Relaxed structures from a DFT study of gaseous Y(SH)2; name: bis(sulfanyl)yttrium

They can include metastable forms and fragments. An ion may have rearranged or come apart. Learned potentials proposed many of the starting structures.

The neutral form of Y(SH)2 (2 H, 2 S and 1 Y atoms, doublet), relaxed in ωB97X-D3(BJ):
5
pbc="F F F"
Y -0.127 -0.197 -0.32
S 2.01 1.099 -0.605
H 2.055 0.739 -1.904
S -1.526 -0.444 1.755
H -2.412 -1.197 1.074

The cation of Y(SH)2 (2 H, 2 S and 1 Y atoms, charge +1, singlet), relaxed in ωB97X-D3(BJ):
5
pbc="F F F"
Y 1.007 0.447 -1.095
S 0.31 -1.864 -0.765
H -0.488 -1.605 0.287
S -0.045 1.981 0.477
H -0.783 1.041 1.096

The anion of Y(SH)2 (2 H, 2 S and 1 Y atoms, charge -1, singlet), relaxed in ωB97X-D3(BJ):
5
pbc="F F F"
Y -0.016 -0.012 -0.031
S 2.336 0.762 -0.733
H 1.771 0.982 -1.945
S -1.558 -0.907 1.824
H -2.533 -0.825 0.885
